Relaxed structures from a DFT study of an interstitial O2 molecule in amorphous In-Ga-Zn oxide (In:Ga:Zn = 2:3:1)

They can include metastable forms and reference structures, such as a clean host or a free molecule. Learned potentials proposed many of the starting structures, and made any amorphous part.

A periodic cell (Ga36In24O104Zn12, charge -2), relaxed in HSE06:
176
Lattice="12.9451 0 0 0 12.9451 0 0 0 12.9451" pbc="T T T"
Ga 3.474 9.164 0.118
In 12.938 3.44 0.157
In 2.838 5.71 0.244
O 10.297 9.216 0.333
O 0.241 1.295 0.386
O 11.932 5.277 0.378
O 5.595 12.913 0.471
In 7.685 0.196 0.632
O 0.757 11.571 0.561
O 7.094 3.478 0.651
Ga 12.76 6.886 0.651
O 6.466 6.476 0.891
O 9.319 1.693 0.967
Zn 5.286 3.375 1.043
O 1.741 4.045 1.019
In 1.985 0.795 1.416
O 1.47 6.897 1.518
O 0.077 9.266 1.473
O 6.861 9.328 1.463
In 11.216 1.079 1.732
O 3.932 2.184 1.699
O 4.183 4.869 1.699
In 8.058 7.623 1.672
O 8.892 5.324 1.905
Ga 8.101 2.707 2.014
O 11.806 3.054 2.019
Ga 10.986 8.93 2.02
O 3.165 9.372 1.975
O 11.629 7.169 2.126
O 8.352 11.78 2.072
In 10.918 5.096 2.281
Ga 0.054 11.165 2.307
O 7.009 1.298 2.388
Ga 2.843 3.595 2.44
In 5.114 0.504 2.467
Ga 1.509 8.688 2.581
O 11.215 10.688 2.587
Ga 7.036 10.638 2.734
O 12.781 0.022 2.784
Zn 5.489 5.965 2.752
O 3.105 12.606 2.81
O 9.418 8.464 2.947
O 5.363 11.348 3.141
O 1.789 2.133 3.202
Ga 3.515 10.774 3.214
Zn 0.861 5.926 3.291
O 1.312 10.448 3.473
Zn 0.034 3.017 3.641
O 8.902 3.325 3.554
O 6.386 4.265 3.572
O 10.414 0.715 3.687
Ga 8.153 5.115 3.696
O 7.225 6.783 3.674
In 9.723 11.653 3.69
O 2.29 4.736 3.835
O 12.276 4.858 3.899
O 1.07 7.683 4.049
O 8.124 10.469 4.272
O 4.845 1.649 4.4
O 4.554 6.594 4.412
Ga 12.332 0.125 4.631
O 9.714 5.895 4.553
Ga 9.547 7.751 4.622
In 2.769 0.911 4.71
Ga 5.523 3.347 4.869
In 9.35 1.905 5.025
O 3.274 10.195 5.015
O 12.543 1.882 5.185
Ga 3.281 5.534 5.154
O 11.072 8.632 5.192
O 1.128 12.595 5.235
O 11.206 11.743 5.273
Ga 12.85 8.049 5.396
O 7.979 0.417 5.47
O 5.912 9.26 5.55
In 6.125 7.194 5.613
Ga 1.585 10.841 5.572
O 4.092 12.503 5.846
O 4.21 4.12 5.903
In 11.257 5.035 5.859
Ga 7.571 10.005 5.936
O 8.306 8.102 5.998
In 5.932 0.673 6.082
Ga 4.732 10.617 6.131
O 6.622 2.759 6.247
O 10.047 3.383 6.242
O 0.388 9.614 6.227
O 12.589 6.569 6.391
O 6.458 11.515 6.547
O 2.403 6.305 6.574
O 2.409 1.907 6.659
Ga 0.564 2.31 6.715
O 7.297 5.57 6.722
In 11.304 10.224 6.662
O 0.125 4.077 6.801
O 9.038 10.707 7.068
Ga 8.504 12.572 7.086
O 10.006 0.709 7.262
Ga 8.484 6.804 7.424
Zn 3.126 0.117 7.548
Ga 0.92 5.594 7.529
O 1.895 11.461 7.537
Ga 6.751 4.019 7.601
O 10.155 6.111 7.56
Zn 3.474 3.456 7.688
O 5.352 7.368 7.66
O 4.947 0.804 8.009
Zn 3.556 6.916 7.955
O 4.495 10.284 8.012
O 0.042 1.381 8.194
In 9.928 2.641 8.152
O 11.013 8.814 8.325
O 7.492 0.148 8.513
O 11.905 11.358 8.496
Zn 5.775 11.783 8.495
O 5.192 4.247 8.579
Zn 0.592 12.497 8.628
O 2.261 4.7 8.693
Ga 11.316 6.939 8.723
O 8.026 3.267 8.772
O 7.969 7.899 8.78
Zn 10.623 12.75 8.932
O 0.145 6.528 8.974
In 2.583 10.035 8.96
In 8.982 9.679 9.066
O 11.257 3.933 9.162
In 5.944 8.625 9.176
O 3.08 8.034 9.432
O 6.999 10.437 9.416
O 0.671 9.346 9.616
Ga 4.929 1.404 9.75
O 2.815 12.787 9.68
O 3.331 2.31 9.835
Ga 11.907 9.932 9.754
O 10.464 1.432 9.911
In 12.399 2.31 9.984
O 9.572 11.54 10.051
Ga 5.247 4.381 10.426
O 2.96 11.545 10.414
In 7.637 12.331 10.428
Ga 2.214 4.361 10.497
O 10.682 6.413 10.495
In 1.272 7.568 10.518
Ga 7.797 2.727 10.553
O 5.463 12.764 10.584
O 0.408 0.399 10.661
O 5.972 2.68 10.679
O 10.296 9.205 10.689
Ga 10.583 4.587 10.76
Ga 2.162 1.243 10.89
O 1.154 2.951 11.107
O 6.353 5.59 11.248
O 8.878 4.042 11.304
O 6.176 8.506 11.273
O 8.153 1.162 11.485
O 3.777 4.582 11.468
O 1.478 5.789 11.533
O 12.212 10.832 11.501
O 11.37 3.139 11.752
Zn 10.057 1.596 11.93
Ga 10.436 7.781 11.887
O 12.427 7.947 12.107
O 1.932 9.07 12.096
In 10.038 10.917 12.13
Ga 4.404 12.293 12.093
Ga 5.706 7.034 12.22
O 7.93 11.364 12.287
Ga 12.753 12.633 12.268
O 2.939 0.509 12.421
Ga 0.34 9.766 12.619
Zn 6.515 9.976 12.58
O 4.583 10.509 12.558
O 8.973 7.011 12.717
In 7.94 5.201 12.786
O 4.012 7.41 12.801
O 10.928 12.832 12.772
